Relaxed structures: In0.625Ga0.375As/In0.9375Ga0.0625P on In0.5Ga0.5As(001)

Each layer is strained to the substrate's lattice, and an alloy is one quasirandom cell.

A superlattice of the two layers (As24Ga8In40P24), relaxed in r2SCAN:
96
Lattice="8.3 0 0 0 8.3 0 0 0 35.4735" pbc="T T T"
Ga 4.137 4.146 0.702
In 0.018 0.006 0.751
In 4.132 0.006 0.754
In 0.02 4.144 0.751
As 6.109 4.145 2.149
As 2.198 4.148 2.204
As 2.074 0.002 2.34
As 6.226 0.004 2.285
In 2.12 2.119 3.846
In 6.184 2.12 3.782
In 2.12 6.181 3.842
In 6.184 6.18 3.774
As 8.272 2.185 5.328
As 8.271 6.115 5.324
As 4.184 2.074 5.447
As 4.185 6.226 5.443
Ga 4.196 -0.001 6.795
Ga 4.185 4.151 6.782
Ga 8.251 4.151 6.77
In 8.251 8.299 6.775
As 2.067 4.151 8.034
As 2.178 0 8.145
As 6.216 4.15 8.212
As 6.117 0 8.325
In 2.11 2.115 9.642
Ga 6.182 2.113 9.644
In 2.11 6.185 9.642
Ga 6.182 6.187 9.644
As 8.197 2.077 11.025
As 8.197 6.223 11.024
As 4.247 2.187 11.154
As 4.247 6.113 11.153
Ga 4.206 4.151 12.625
In 8.265 4.151 12.594
In 4.193 8.299 12.598
In 8.25 8.299 12.589
As 2.174 4.152 14.013
As 6.142 4.153 14.116
As 2.069 8.298 14.099
As 6.225 8.297 14.204
In 2.095 2.099 15.636
In 2.096 6.201 15.643
In 6.209 2.099 15.715
In 6.208 6.201 15.725
As 0.025 2.099 17.219
As 0.027 6.201 17.231
As 4.128 2.078 17.258
As 4.126 6.221 17.27
In 0.017 0.005 18.773
In 4.136 0.005 18.822
In 0.017 4.144 18.82
In 4.135 4.144 18.829
P 6.239 0.006 20.246
P 2.064 0.016 20.289
P 2.073 4.135 20.308
P 6.229 4.144 20.264
In 6.23 2.07 21.732
In 2.073 6.231 21.738
In 6.23 6.23 21.713
In 2.073 2.071 21.795
P 4.179 2.073 23.232
P 8.273 2.074 23.238
P 4.16 6.227 23.179
P 8.293 6.226 23.185
In 4.179 4.174 24.672
In 8.274 4.174 24.674
In 4.179 8.276 24.673
In 8.274 8.276 24.674
P 2.075 4.151 26.092
P 2.076 8.299 26.088
P 6.228 4.254 26.19
P 6.227 8.195 26.185
In 2.073 2.072 27.542
In 6.23 2.072 27.542
In 2.072 6.228 27.543
Ga 6.228 6.228 27.544
P 4.255 6.228 28.891
P 8.196 6.236 28.906
P 0 2.063 29.001
P 4.153 2.071 28.985
In 4.177 4.175 30.394
In 8.275 4.175 30.4
In 4.176 8.274 30.406
In 8.275 8.274 30.445
P 2.079 4.175 31.824
P 6.223 4.154 31.885
P 2.096 8.277 31.866
P 6.205 8.295 31.926
In 2.096 2.095 33.29
In 2.096 6.206 33.338
In 6.206 2.094 33.359
In 6.205 6.206 33.37
P 0.022 2.074 34.756
P 4.129 2.169 34.836
P 0.013 6.225 34.778
P 4.138 6.133 34.857
